Relaxed structures from a DFT study of an O vacancy near the interface of HfO2/SiO2 on Si(001)

They can include metastable forms and reference structures, such as a clean host or a free molecule. Learned potentials proposed many of the starting structures, and made any amorphous part.

A periodic cell (H4Hf33O129Si122, charge +1, net moment 1 μB), relaxed in r2SCAN:
288
Lattice="10.8885 0 0 0 10.8885 0 1.0762 -0.3654 37.9438" pbc="T T T"
O 2.841 2.753 0.116
O 8.313 8.127 0.173
Si 4.023 3.877 0.271
Si 9.448 9.291 0.256
Si 1.585 1.754 0.419
Si 1.999 7.077 0.389
Si 4.1 9.408 0.392
Si 7.195 6.99 0.493
Si 7.51 1.82 0.567
Si 9.183 3.604 0.587
Si 0.239 8.184 1.535
Si 2.833 0.077 1.594
Si 5.673 2.813 1.635
Si 8.489 0.048 1.71
Si 3.037 5.49 1.714
Si 5.633 8.229 1.726
Si 0.103 2.801 1.844
Si 8.317 5.412 1.783
Si 4.275 1.408 2.957
Si 9.789 6.826 2.985
Si 1.536 9.565 2.983
Si 7.036 9.603 3.034
Si 6.932 4.134 3.14
Si 1.566 4.191 3.06
Si 4.352 6.836 3.115
Si 9.792 1.327 3.182
Si 5.637 0.065 4.367
Si 8.357 2.742 4.422
Si 2.938 2.773 4.359
Si 0.225 5.53 4.426
Si 2.922 8.225 4.366
Si 8.412 8.203 4.354
Si 0.272 -0.012 4.477
Si 5.66 5.504 4.516
Si 4.294 9.579 5.743
Si 1.619 1.411 5.773
Si 6.992 1.402 5.763
Si 4.264 4.12 5.779
Si 9.743 4.13 5.754
Si 1.582 6.887 5.764
Si 7.07 6.874 5.788
Si 9.749 9.539 5.773
Si 8.381 0.043 7.09
Si 2.966 0.058 7.14
Si 0.228 2.772 7.11
Si 5.652 2.774 7.116
Si 2.931 5.518 7.111
Si 8.409 5.492 7.144
Si 0.222 8.206 7.141
Si 5.676 8.233 7.116
Si 4.332 1.421 8.497
Si 9.732 1.41 8.457
Si 7.015 4.127 8.477
Si 1.581 4.163 8.46
Si 4.313 6.853 8.476
Si 9.762 6.856 8.511
Si 1.586 9.572 8.483
Si 7.048 9.592 8.472
Si 11.074 0.03 9.809
Si 5.721 0.071 9.834
Si 2.977 2.835 9.801
Si 8.364 2.759 9.836
Si 5.674 5.494 9.845
Si 11.124 5.496 9.85
Si 2.973 8.227 9.841
Si 8.388 8.23 9.848
Si 1.585 1.439 11.04
Si 4.34 4.145 11.244
Si 9.71 4.151 11.163
Si 1.603 6.865 11.196
Si 7.021 6.871 11.201
Si 4.391 9.587 11.169
Si 9.718 9.592 11.243
Si 7.04 1.403 11.264
Si 3.015 0.159 12.353
Si 11.084 2.722 12.393
Si 11.128 8.233 12.545
Si 5.696 2.772 12.64
Si 2.987 5.548 12.572
Si 8.39 5.538 12.555
Si 5.716 8.234 12.612
Si 8.34 0.014 12.68
Si 1.553 4.084 13.691
Si 1.707 9.678 13.662
Si 4.294 1.363 13.931
Si 9.799 1.403 13.88
Si 9.774 6.896 13.943
Si 7.061 4.174 13.974
Si 4.283 6.947 14.001
Si 7.022 9.537 14.16
Si 0.57 0.243 15.065
Si 2.624 2.558 15.067
Si 10.991 5.256 15.056
Si 3.277 8.787 15.139
Si 8.778 3.06 15.159
Si 5.902 5.802 15.247
Si 5.088 10.428 15.228
Si 8.265 7.906 15.485
O 1.572 1.42 15.629
O 9.887 4.171 15.666
O 7.081 6.816 15.747
H 0.895 5.857 16.155
O 3.06 3.428 16.379
O 11.108 10.196 16.38
O 8.238 2.336 16.525
H 5.341 -0.045 16.641
O 2.415 8.585 16.564
O 5.21 5.375 16.666
O 8.862 8.108 17.033
Si 1.227 9.369 17.358
Si 8.034 2.84 18.037
Si 2.703 3.463 17.95
O 10.117 5.981 18.046
O 6.65 3.682 18.077
Si 5.426 4.733 18.108
O 1.213 4.1 18.191
Si 9.807 7.555 18.233
O 11.21 8.348 18.227
O 1.941 10.373 18.384
O 2.804 1.954 18.493
O 9.413 3.54 18.554
O 3.96 4.259 18.627
Si 10.645 4.603 18.729
O 7.718 1.579 18.965
Si 2.113 0.774 19.315
O 5.969 5.783 19.251
O 9.098 7.751 19.736
O 6.996 10.075 19.708
O 0.666 1.392 19.796
Si 7.744 0.556 20.176
O 10.817 4.904 20.314
O 2.939 0.307 20.612
O 9.307 0.291 20.564
Si 6.446 5.306 20.736
Hf 6.148 8.747 20.825
O 7.913 4.659 20.918
Si 10.582 1.144 21.035
Si 9.237 8.011 21.335
O 3.282 2.842 21.414
O 5.421 4.292 21.432
O 7.047 1.078 21.529
O 6.323 6.766 21.478
O 3.079 5.514 21.681
Hf 9.662 4.562 21.827
O 10.384 8.964 21.813
O 10.136 2.504 21.883
O 7.821 8.685 21.947
Si 3.928 4.156 22.003
O 1.799 7.775 22.222
O 5.17 9.569 22.182
O 11.428 0.424 22.258
O 9.21 6.633 22.271
Hf 2.951 1.136 22.393
Si 2.099 6.31 22.702
O 0.791 5.314 23.087
Hf 0.847 9.285 23.2
O 2.7 10.088 23.283
Hf 7.246 7.08 23.412
Hf 6.744 0.979 23.456
O 4.734 1.397 23.475
O 1.689 2.34 23.474
O 3.934 4.103 23.69
Hf 10.622 1.655 23.939
O 9.26 4.483 23.93
O 6.752 5.225 23.868
O 8.582 1.825 24.052
O 5.433 7.548 24.102
O 2.889 6.336 24.179
Hf 4.472 9.457 24.157
Hf 1.948 4.022 24.622
O 6.346 10.15 24.647
O 10.841 -0.197 24.707
O 11.437 7.822 24.663
Hf 10.213 6.114 24.781
O 8.562 7.5 24.838
Hf 7.578 3.545 24.91
Hf 4.915 5.698 24.966
O 3.812 0.145 25.346
O 11.153 2.966 25.377
O 6.599 1.589 25.564
Hf 4.565 2.046 25.617
O 5.596 3.917 25.785
O 0.992 5.437 25.791
O 3.541 8.61 25.844
O 2.805 2.957 26.055
Hf 2.068 7.194 26.097
O 6.516 6.29 26.367
O 3.643 5.776 26.503
O 8.598 9.735 26.521
O 9.476 5.953 26.589
Hf 6.832 -0.21 26.702
Hf 10.518 10.4 26.792
O 1.506 0.688 26.939
O 7.898 3.656 26.898
Hf 8.152 7.564 26.892
O 1.232 9.035 26.935
Hf 2.981 10.301 27.022
O 9.937 1.404 27.096
Hf 0.931 2.614 27.35
O 4.738 0.913 27.403
O 6.378 8.873 27.533
Hf 6.469 4.863 27.854
O 9.919 7.828 28.049
O 7.272 1.029 28.211
O 10.324 3.88 28.219
O 2.009 6.895 28.157
Hf 8.813 2.448 28.393
O 4.876 3.69 28.447
O 2.184 3.76 28.43
Hf 3.395 5.417 28.599
O 7.908 6.144 28.601
Hf 9.847 5.789 28.813
O 5.168 6.414 28.859
O 10.583 10.269 28.859
Hf 11.66 8.434 29.03
O 2.768 9.628 28.972
Hf 5.552 1.833 29.186
O 0.879 1.81 29.382
O 7.243 3.401 29.41
Hf 5.705 8.341 29.412
O 5.388 10.497 29.725
O 3.682 1.486 29.907
O 11.023 6.839 30.127
O 9.234 1.837 30.283
Hf 2.308 2.917 30.297
O 7.34 8.207 30.358
O 2.924 5.027 30.468
Hf 10.824 0.423 30.61
Hf 3.605 10.363 30.604
O 9.464 4.64 30.751
O 4.402 8.469 30.946
O 11.682 9.301 30.91
O 5.769 2.488 31.243
Hf 7.845 3.195 31.418
O 1.873 0.815 31.622
O 0.973 3.658 31.681
Si 7.653 8.357 31.943
Si 10.495 4.474 31.982
O 7.008 4.881 32.092
O 3.403 3.296 32.17
O 9.111 7.778 32.193
Hf 11.099 7.815 32.191
O 9.811 0.056 32.296
O 2.341 7.156 32.27
O 7.406 9.894 32.348
Si 4.771 2.533 32.535
Hf 2.445 5.134 32.531
O 7.722 1.648 32.623
O 11.164 5.77 32.664
O 6.443 7.533 32.742
O 3.105 9.779 32.72
O 4.205 1.021 32.837
Si 8.338 0.201 32.95
Si 2.668 0.423 33.021
O 4.665 5.895 32.993
Hf 3.997 7.901 32.99
O 9.668 3.558 33.069
Si 6.319 5.891 33.116
O 5.407 3.239 33.853
O 11.136 8.701 33.942
O 1.866 0.752 34.339
O 2.371 5.181 34.478
O 7.138 5.808 34.52
O 8.201 0.041 34.571
Si 9.915 3.415 34.738
O 3.348 7.602 34.837
O 11.446 2.859 35.053
O 9.203 7.455 35.238
O 3.436 2.516 35.314
O 8.713 2.493 35.257
O 9.586 4.896 35.278
Si 5.066 2.766 35.396
Si 10.694 8.134 35.385
Si 1.901 1.946 35.455
Si 8.437 6.045 35.485
Si 2.378 6.447 35.487
Si 7.755 1.216 35.589
O 6.139 1.531 35.563
O 11.759 6.974 35.754
O 5.404 3.811 36.597
O 10.765 9.243 36.593
O 1.822 1.276 36.923
O 2.823 5.896 36.943
O 7.83 5.994 36.987
O 8.136 0.77 37.08
H 5.819 9.606 37.118
H 10.742 3.657 37.198
O 4.094 7.902 37.863

A periodic cell (H4Hf33O129Si122, charge +1, net moment 1 μB), relaxed in r2SCAN:
288
Lattice="10.8885 0 0 0 10.8885 0 1.0762 -0.3654 37.9438" pbc="T T T"
O 2.855 2.733 0.156
O 8.321 8.114 0.211
Si 9.466 9.266 0.24
Si 4.036 3.855 0.263
Si 2.008 7.04 0.343
Si 1.59 1.734 0.395
Si 4.109 9.386 0.393
Si 7.516 1.796 0.535
Si 7.204 6.966 0.474
Si 9.189 3.579 0.579
Si 0.247 8.14 1.53
Si 2.829 0.049 1.597
Si 5.68 2.775 1.639
Si 8.484 0.019 1.7
Si 3.029 5.46 1.71
Si 5.635 8.192 1.729
Si 0.099 2.762 1.844
Si 8.313 5.377 1.784
Si 4.273 1.373 2.955
Si 9.788 6.788 2.977
Si 1.532 9.526 2.979
Si 7.037 9.568 3.026
Si 6.928 4.098 3.142
Si 1.562 4.152 3.051
Si 4.342 6.801 3.11
Si 9.781 1.291 3.179
Si 5.63 0.021 4.373
Si 2.929 2.73 4.367
Si 8.347 2.701 4.436
Si 0.212 5.481 4.432
Si 2.911 8.185 4.379
Si 8.404 8.159 4.359
Si 5.643 5.459 4.522
Si 0.255 10.828 4.482
Si 1.604 1.363 5.774
Si 6.979 1.354 5.771
Si 4.251 4.073 5.789
Si 9.733 4.084 5.765
Si 1.567 6.836 5.769
Si 7.056 6.827 5.789
Si 4.286 9.537 5.75
Si 9.735 9.489 5.782
Si 8.359 -0.015 7.11
Si 0.212 2.717 7.129
Si 5.633 2.719 7.136
Si 2.908 5.461 7.131
Si 5.659 8.18 7.133
Si 2.948 0.008 7.156
Si 8.388 5.44 7.16
Si 0.202 8.148 7.159
Si 9.713 1.348 8.47
Si 4.31 1.367 8.519
Si 1.56 4.102 8.485
Si 6.995 4.071 8.491
Si 4.292 6.798 8.485
Si 9.74 6.796 8.53
Si 1.567 9.517 8.492
Si 7.024 9.533 8.497
Si 11.051 -0.035 9.833
Si 2.949 2.77 9.841
Si 5.688 0.009 9.871
Si 8.34 2.692 9.854
Si 5.643 5.432 9.865
Si 11.094 5.429 9.885
Si 2.946 8.167 9.859
Si 8.362 8.162 9.881
Si 1.557 1.363 11.075
Si 9.678 4.069 11.191
Si 1.58 6.806 11.217
Si 6.984 6.801 11.224
Si 4.35 9.517 11.2
Si 7.021 1.341 11.287
Si 4.311 4.089 11.274
Si 9.7 9.521 11.268
Si 2.962 0.07 12.415
Si 11.05 2.637 12.442
Si 8.335 5.443 12.584
Si 2.956 5.498 12.613
Si 5.673 8.161 12.645
Si 11.102 8.154 12.588
Si 8.321 -0.058 12.705
Si 5.67 2.711 12.665
Si 1.513 4.029 13.71
Si 1.665 9.584 13.749
Si 4.273 1.297 13.944
Si 9.777 1.302 13.934
Si 9.724 6.795 13.941
Si 7.01 4.099 14.029
Si 4.246 6.894 14.058
Si 6.992 9.465 14.163
Si 2.607 2.509 15.075
Si 10.928 5.162 15.095
Si 0.552 0.158 15.178
Si 8.715 2.941 15.209
Si 3.273 8.751 15.235
Si 5.843 5.731 15.332
Si 5.088 10.387 15.258
Si 8.229 7.827 15.474
O 1.557 1.372 15.604
O 9.835 4.057 15.682
O 7.047 6.744 15.764
H 0.832 5.792 16.171
O 3.019 3.347 16.398
O 8.144 2.161 16.518
O 11.195 10.215 16.567
H 5.369 -0.071 16.657
O 5.117 5.347 16.729
O 2.48 8.617 16.689
O 8.9 8.088 16.949
Si 1.274 9.323 17.548
O 6.424 3.464 17.933
Si 7.825 2.655 18.034
Si 2.547 3.378 17.952
O 9.977 5.885 17.974
O 1.022 3.968 18.062
Si 5.291 4.599 18.149
Si 9.766 7.479 18.198
O 11.216 8.199 18.213
O 2.618 1.876 18.514
O 9.183 3.436 18.506
O 3.789 4.189 18.641
Si 10.454 4.472 18.649
O 1.959 10.23 18.694
O 7.448 1.399 18.953
O 5.94 5.539 19.291
Si 2.024 0.752 19.497
O 8.992 7.741 19.619
O 11.394 1.233 19.841
O 6.607 10.001 20.054
O 10.695 4.737 20.21
Si 7.493 0.477 20.274
O 9.089 0.188 20.486
O 2.904 0.63 20.84
Si 6.379 5.176 20.814
Si 10.362 0.999 21.043
O 7.824 4.52 21.073
Si 9.192 7.982 21.216
O 5.285 4.143 21.448
Hf 5.947 8.763 21.43
O 6.357 6.655 21.506
O 7.029 1.2 21.632
O 10.411 8.877 21.586
O 3.414 5.92 21.664
Hf 9.703 4.451 21.833
O 10.017 2.398 21.866
O 1.848 7.941 21.991
O 9.302 6.562 22.053
O 7.859 8.565 22.051
O 2.837 3.259 22.153
Si 3.897 4.472 22.189
O 11.059 0.266 22.31
Si 3.346 7.452 22.261
O 5.317 10.27 22.585
Hf 3.161 1.094 22.739
O 11.285 4.839 23.125
Hf 0.794 9.231 23.057
Hf 7.602 6.662 23.336
O 2.658 10.053 23.323
Hf 6.573 0.881 23.536
O 4.886 1.978 23.591
O 1.603 1.85 23.686
O 6.472 5.05 23.818
Hf 10.45 1.555 23.934
O 3.837 4.676 23.85
O 8.402 1.998 23.983
O 8.867 4.878 23.951
O 5.917 7.694 23.977
Hf 1.86 3.871 24.143
O 3.417 7.328 24.06
Hf 4.448 9.292 24.253
O 11.515 7.834 24.568
Hf 10.442 6.055 24.717
O 10.672 10.649 24.73
O 8.762 7.476 24.776
O 6.289 10.185 24.879
Hf 7.501 3.633 25.006
Hf 5.044 5.994 24.963
O 3.776 0.345 25.151
O 11.008 3.09 25.23
O 6.58 1.71 25.544
O 1.39 5.511 25.451
Hf 4.544 2.243 25.75
O 2.714 3.042 25.872
O 5.594 4.058 25.924
Hf 2.177 7.347 25.985
O 3.752 8.798 26.137
O 6.702 6.33 26.303
O 3.766 6.047 26.492
O 8.638 9.797 26.515
O 9.814 6.032 26.599
Hf 6.872 -0.208 26.759
Hf 8.319 7.615 26.775
Hf 10.554 10.469 26.771
O 1.476 0.815 26.868
O 8.001 3.792 26.895
O 1.288 9.146 26.854
O 9.935 1.496 27.03
Hf 3.037 10.512 26.972
Hf 0.94 2.754 27.131
O 4.697 0.964 27.398
O 6.526 8.861 27.556
Hf 6.506 4.952 27.867
O 9.973 7.961 28.035
O 1.944 6.929 28.055
O 7.283 1.164 28.192
O 10.399 3.948 28.194
O 2.249 3.811 28.304
Hf 8.887 2.534 28.376
O 4.908 3.701 28.439
Hf 3.375 5.502 28.478
O 8.026 6.198 28.527
Hf 9.959 5.883 28.746
O 5.221 6.423 28.829
O 2.756 9.746 28.908
O 10.629 10.36 28.86
Hf 0.831 8.534 28.973
Hf 5.602 1.918 29.191
O 0.919 1.896 29.352
O 7.296 3.501 29.394
Hf 5.773 8.354 29.377
O 5.416 10.502 29.652
O 3.737 1.534 29.912
O 11.077 6.951 30.116
Hf 2.357 2.992 30.186
O 9.271 1.907 30.271
O 2.907 5.136 30.369
O 7.379 8.209 30.369
Hf 3.63 10.391 30.538
Hf 10.897 0.51 30.576
O 9.532 4.685 30.737
O 4.423 8.494 30.897
O 0.888 9.38 30.887
O 5.851 2.529 31.237
Hf 7.922 3.264 31.384
O 1.94 0.869 31.605
O 1.055 3.712 31.643
Si 7.704 8.423 31.936
Si 10.575 4.522 31.951
O 3.497 3.403 32.068
O 7.076 4.949 32.077
Hf 11.154 7.883 32.127
O 9.164 7.862 32.212
O 9.877 0.118 32.272
O 2.392 7.234 32.252
O 7.455 9.974 32.297
Hf 2.508 5.206 32.439
Si 4.825 2.619 32.502
O 7.803 1.732 32.633
O 11.23 5.831 32.623
O 3.212 9.854 32.706
O 6.499 7.611 32.764
Si 8.402 0.267 32.906
O 4.252 1.137 32.883
O 4.722 5.96 32.94
Hf 4.055 7.968 32.947
Si 2.738 0.49 32.99
O 9.763 3.606 33.06
Si 6.371 5.957 33.086
O 5.432 3.33 33.843
O 11.198 8.728 33.93
O 1.919 0.789 34.316
O 2.429 5.206 34.41
O 8.255 0.075 34.534
O 7.176 5.848 34.508
Si 9.977 3.45 34.713
O 3.413 7.628 34.818
O 11.501 2.897 35.074
O 3.481 2.548 35.343
O 8.788 2.521 35.261
O 9.632 4.92 35.282
O 9.254 7.474 35.252
Si 10.754 8.14 35.35
Si 1.947 1.97 35.431
Si 5.107 2.805 35.361
Si 2.438 6.461 35.421
Si 7.806 1.252 35.538
O 6.193 1.582 35.523
Si 8.479 6.066 35.458
O 11.823 6.991 35.743
O 5.432 3.81 36.615
O 10.798 9.227 36.6
O 1.851 1.279 36.903
O 2.868 5.881 36.891
O 8.148 0.781 37.045
O 7.86 5.994 36.967
H 5.835 9.592 37.129
H 10.767 3.653 37.207
O 4.102 7.883 37.88

A periodic cell (H4Hf33O129Si122, charge -1, net moment 1 μB), relaxed in r2SCAN:
288
Lattice="10.8885 0 0 0 10.8885 0 1.0762 -0.3654 37.9438" pbc="T T T"
O 2.857 2.722 0.12
O 8.321 8.103 0.177
Si 4.035 3.847 0.29
Si 9.464 9.26 0.268
Si 1.595 1.728 0.418
Si 2.006 7.041 0.377
Si 4.105 9.376 0.423
Si 7.204 6.965 0.499
Si 7.512 1.79 0.571
Si 9.181 3.567 0.61
Si 0.244 8.137 1.543
Si 2.825 0.042 1.612
Si 8.483 0.009 1.714
Si 5.674 2.77 1.652
Si 3.028 5.453 1.72
Si 5.635 8.184 1.746
Si 8.306 5.376 1.797
Si 0.104 2.753 1.854
Si 4.269 1.368 2.977
Si 9.784 6.783 2.999
Si 1.529 9.522 2.999
Si 1.561 4.147 3.074
Si 4.341 6.793 3.132
Si 7.035 9.562 3.051
Si 9.784 1.282 3.196
Si 6.923 4.094 3.161
Si 5.627 0.016 4.381
Si 2.927 2.727 4.375
Si 8.346 2.694 4.432
Si 0.212 5.478 4.44
Si 2.909 8.179 4.381
Si 8.404 8.153 4.368
Si 5.641 5.456 4.534
Si 0.256 10.823 4.492
Si 1.606 1.359 5.788
Si 6.98 1.352 5.779
Si 4.248 4.066 5.802
Si 9.728 4.076 5.772
Si 1.567 6.834 5.78
Si 7.056 6.824 5.804
Si 4.281 9.53 5.761
Si 9.734 9.483 5.796
Si 8.358 -0.017 7.103
Si 0.209 2.713 7.122
Si 5.633 2.713 7.13
Si 2.906 5.458 7.125
Si 5.657 8.177 7.128
Si 2.948 0.003 7.154
Si 8.389 5.434 7.155
Si 0.203 8.143 7.157
Si 9.711 1.346 8.468
Si 4.31 1.363 8.52
Si 1.557 4.1 8.483
Si 6.993 4.067 8.491
Si 4.288 6.796 8.485
Si 9.74 6.791 8.531
Si 1.567 9.513 8.495
Si 7.024 9.532 8.495
Si 11.05 -0.037 9.816
Si 8.341 2.69 9.836
Si 2.947 2.768 9.821
Si 5.64 5.429 9.848
Si 2.947 8.164 9.845
Si 5.688 0.004 9.857
Si 11.093 5.425 9.872
Si 8.362 8.161 9.862
Si 1.555 1.363 11.062
Si 9.677 4.064 11.181
Si 1.58 6.803 11.208
Si 6.983 6.798 11.208
Si 4.35 9.514 11.192
Si 7.022 1.34 11.274
Si 4.309 4.087 11.26
Si 9.699 9.52 11.255
Si 2.961 0.068 12.384
Si 11.048 2.633 12.414
Si 5.669 2.709 12.638
Si 8.335 5.443 12.55
Si 2.957 5.494 12.592
Si 5.672 8.155 12.619
Si 11.101 8.155 12.564
Si 8.323 -0.059 12.682
Si 1.512 4.021 13.693
Si 1.665 9.588 13.731
Si 4.269 1.298 13.917
Si 9.777 1.305 13.92
Si 9.721 6.794 13.918
Si 7.012 4.101 14.003
Si 4.249 6.89 14.043
Si 6.993 9.46 14.139
Si 2.608 2.501 15.045
Si 0.554 0.164 15.148
Si 10.92 5.159 15.059
Si 8.714 2.951 15.175
Si 3.276 8.751 15.201
Si 5.084 10.381 15.22
Si 5.851 5.73 15.299
Si 8.225 7.824 15.44
O 1.561 1.371 15.607
O 9.831 4.061 15.686
O 7.048 6.742 15.767
H 0.819 5.788 16.144
O 3.03 3.331 16.385
O 8.136 2.182 16.504
H 5.359 -0.078 16.623
O 11.194 10.226 16.555
O 5.142 5.326 16.713
O 2.487 8.624 16.674
O 8.898 8.087 16.932
Si 1.278 9.329 17.514
Si 2.555 3.377 17.927
Si 7.834 2.655 18.017
O 6.423 3.45 17.986
O 9.983 5.89 17.981
O 1.03 3.966 18.059
Si 5.294 4.599 18.134
Si 9.771 7.488 18.169
O 11.219 8.21 18.201
O 2.622 1.885 18.526
O 9.188 3.436 18.511
O 3.789 4.193 18.631
Si 10.46 4.472 18.627
O 1.952 10.229 18.686
O 7.488 1.388 18.944
O 5.93 5.545 19.291
Si 2.019 0.749 19.48
O 9.005 7.747 19.608
O 11.389 1.229 19.841
O 6.601 10.017 20.065
O 10.699 4.726 20.2
Si 7.496 0.485 20.272
O 9.086 0.179 20.52
O 2.889 0.628 20.838
Si 6.371 5.178 20.805
Si 10.365 0.996 21.045
O 7.819 4.529 21.084
Si 9.194 7.979 21.202
Hf 5.931 8.767 21.422
O 5.283 4.143 21.453
O 6.346 6.649 21.518
O 7.025 1.219 21.628
O 10.406 8.875 21.6
O 3.412 5.923 21.678
Hf 9.708 4.454 21.813
O 10.022 2.397 21.872
O 1.849 7.942 22.003
O 7.855 8.548 22.034
O 9.313 6.561 22.05
O 2.835 3.263 22.159
Si 3.898 4.473 22.193
O 11.068 0.268 22.315
Si 3.352 7.46 22.263
O 5.307 10.29 22.587
Hf 3.162 1.087 22.728
O 11.283 4.835 23.127
Hf 0.791 9.233 23.061
Hf 7.603 6.658 23.32
O 2.655 10.056 23.334
Hf 6.568 0.885 23.526
O 4.883 1.984 23.593
O 1.609 1.849 23.692
O 6.472 5.049 23.827
Hf 10.453 1.559 23.93
O 3.84 4.674 23.857
O 8.405 1.999 23.988
O 8.866 4.879 23.956
O 5.922 7.692 23.984
Hf 1.862 3.869 24.143
O 3.418 7.326 24.072
Hf 4.452 9.291 24.25
O 11.513 7.837 24.575
O 10.669 -0.234 24.736
Hf 10.441 6.056 24.714
O 8.757 7.475 24.775
O 6.301 10.186 24.874
Hf 7.504 3.635 25.007
Hf 5.046 5.998 24.966
O 3.784 0.345 25.16
O 11.011 3.088 25.235
O 6.58 1.712 25.543
O 1.389 5.512 25.452
Hf 4.544 2.243 25.746
O 2.715 3.044 25.878
O 5.597 4.059 25.934
Hf 2.18 7.347 25.986
O 3.753 8.798 26.141
O 6.7 6.337 26.314
O 3.767 6.045 26.497
O 8.641 9.798 26.52
O 9.814 6.038 26.599
Hf 6.875 -0.2 26.753
Hf 8.322 7.615 26.773
Hf 10.558 10.471 26.776
O 1.481 0.815 26.872
O 8.004 3.796 26.898
O 1.292 9.149 26.86
O 9.939 1.497 27.04
Hf 3.044 10.512 26.976
Hf 0.944 2.754 27.137
O 4.701 0.97 27.403
O 6.52 8.875 27.559
Hf 6.508 4.955 27.872
O 9.975 7.965 28.038
O 1.95 6.935 28.06
O 7.286 1.17 28.192
O 10.402 3.953 28.194
O 2.25 3.817 28.308
Hf 8.89 2.539 28.383
O 4.91 3.712 28.453
Hf 3.379 5.506 28.487
O 8.029 6.201 28.53
Hf 9.962 5.887 28.752
O 5.224 6.432 28.834
O 2.761 9.754 28.918
O 10.632 10.363 28.865
Hf 0.833 8.536 28.982
Hf 5.605 1.922 29.2
O 0.922 1.901 29.354
O 7.301 3.505 29.399
Hf 5.771 8.365 29.382
O 5.423 10.519 29.666
O 3.736 1.543 29.909
O 11.083 6.951 30.115
Hf 2.357 3 30.194
O 9.278 1.911 30.272
O 2.908 5.139 30.374
O 7.377 8.215 30.37
Hf 10.901 0.513 30.583
Hf 3.634 10.402 30.551
O 9.537 4.691 30.738
O 4.425 8.505 30.9
O 0.884 9.381 30.893
O 5.849 2.54 31.241
Hf 7.925 3.271 31.396
O 1.94 0.871 31.606
O 1.054 3.714 31.649
Si 7.707 8.422 31.939
Si 10.574 4.525 31.959
O 3.497 3.405 32.072
O 7.075 4.955 32.078
Hf 11.158 7.889 32.149
O 9.167 7.857 32.199
O 9.877 0.124 32.275
O 2.394 7.236 32.255
O 7.463 9.973 32.301
Si 4.826 2.622 32.514
Hf 2.509 5.207 32.458
O 7.8 1.727 32.62
O 11.233 5.834 32.625
O 3.205 9.855 32.708
O 6.501 7.612 32.766
Si 8.404 0.269 32.918
O 4.252 1.131 32.863
O 4.724 5.964 32.941
Si 2.735 0.493 32.998
Hf 4.054 7.969 32.965
O 9.756 3.61 33.06
Si 6.373 5.958 33.098
O 5.433 3.328 33.851
O 11.181 8.739 33.936
O 1.914 0.792 34.316
O 2.439 5.215 34.416
O 8.253 0.081 34.539
O 7.176 5.849 34.512
Si 9.975 3.451 34.727
O 3.41 7.63 34.817
O 11.501 2.897 35.063
O 8.777 2.522 35.245
O 9.247 7.475 35.239
O 3.478 2.548 35.32
O 9.629 4.926 35.276
Si 1.946 1.968 35.449
Si 5.105 2.806 35.382
Si 2.436 6.464 35.445
Si 10.743 8.148 35.368
O 6.19 1.576 35.515
Si 8.475 6.069 35.481
Si 7.804 1.252 35.561
O 11.813 6.986 35.714
O 5.433 3.809 36.624
O 10.802 9.224 36.61
O 1.854 1.274 36.906
O 2.857 5.892 36.905
O 7.855 5.994 36.976
O 8.154 0.789 37.055
H 10.732 3.62 37.217
H 5.832 9.583 37.156
O 4.103 7.875 37.876
